Relaxed surfaces of SnSeO8S (P-3)

Miller indices refer to the conventional cell with roughly a = 4.9 Å, c = 13.8 Å. A slab's termination, or an adsorbate's site, needn't be the most stable one. Unless it was free, the lattice is the bulk crystal's, which may come from another functional.

A (0001) slab (16 O, 2 S, 2 Se and 2 Sn atoms), relaxed in r2SCAN+rVV10:
22
Lattice="4.9168 0 0 -2.4584 4.2581 0 0 0 27.6804" pbc="T T F"
O 2.458 1.419 7.133
S 2.458 1.419 8.541
O 1.664 0.267 9.118
O 3.854 1.308 9.118
O 1.857 2.683 9.118
Sn 0 0 10.282
O 0.705 1.475 11.505
O -1.533 2.91 11.505
O 0.828 4.131 11.505
Se 0 2.839 12.17
O 0 2.839 13.749
O 2.458 1.419 13.931
Se 2.458 1.419 15.51
O 1.63 0.127 16.175
O 3.992 1.349 16.175
O 1.753 2.783 16.175
Sn 0 0 17.398
O 0.601 1.575 18.562
O -1.395 2.95 18.562
O 0.794 3.991 18.562
S 0 2.839 19.139
O 0 2.839 20.547

A (0001) slab (16 O, 2 S, 2 Se and 2 Sn atoms), relaxed in r2SCAN+rVV10:
22
Lattice="4.9168 0 0 -2.4584 4.2581 0 0 0 27.9259" pbc="T T F"
O 2.458 1.419 7.141
Se 2.458 1.419 8.718
O 1.636 0.121 9.386
O 3.994 1.357 9.386
O 1.745 2.781 9.386
Sn 0 0 10.606
O 0.591 1.571 11.774
O -1.393 2.96 11.774
O 0.802 3.984 11.774
S 0 2.839 12.345
O 0 2.839 13.755
O 2.458 1.419 14.171
S 2.458 1.419 15.581
O 1.656 0.274 16.151
O 3.852 1.298 16.151
O 1.867 2.687 16.151
Sn 0 0 17.32
O 0.714 1.477 18.54
O -1.536 2.901 18.54
O 0.822 4.137 18.54
Se 0 2.839 19.208
O 0 2.839 20.785

A (0001) slab (32 O, 4 S, 4 Se and 4 Sn atoms), relaxed in r2SCAN+rVV10 with the first 24 atoms held:
44
Lattice="4.9168 0 0 -2.4584 4.2581 0 0 0 41.4994" pbc="T T F"
O 0 2.839 13.754
O 2.458 1.419 13.927
Se 2.458 1.419 15.506
O 1.631 0.127 16.171
O 3.991 1.349 16.171
O 1.753 2.782 16.171
Sn 0 0 17.392
O 0.592 1.572 18.559
O -1.393 2.959 18.559
O 0.801 3.985 18.559
S 0 2.839 19.13
O 0 2.839 20.54
O 2.458 1.419 20.959
S 2.458 1.419 22.369
O 1.658 0.273 22.94
O 3.851 1.299 22.94
O 1.866 2.686 22.94
Sn 0 0 24.107
O 0.706 1.476 25.328
O -1.533 2.909 25.328
O 0.827 4.131 25.328
Se 0 2.839 25.994
O 0 2.839 27.573
O 2.458 1.419 27.746
O 2.458 1.419 7.133
S 2.458 1.419 8.541
O 1.663 0.267 9.118
O 3.854 1.306 9.118
O 1.859 2.684 9.118
Sn 0 0 10.283
O 0.704 1.476 11.506
O -1.532 2.911 11.506
O 0.829 4.13 11.506
Se 0 2.839 12.173
Se 2.458 1.419 29.326
O 1.63 0.128 29.993
O 3.991 1.347 29.993
O 1.755 2.783 29.993
Sn 0 0 31.216
O 0.6 1.574 32.381
O -1.395 2.952 32.381
O 0.795 3.991 32.381
S 0 2.839 32.958
O 0 2.839 34.366
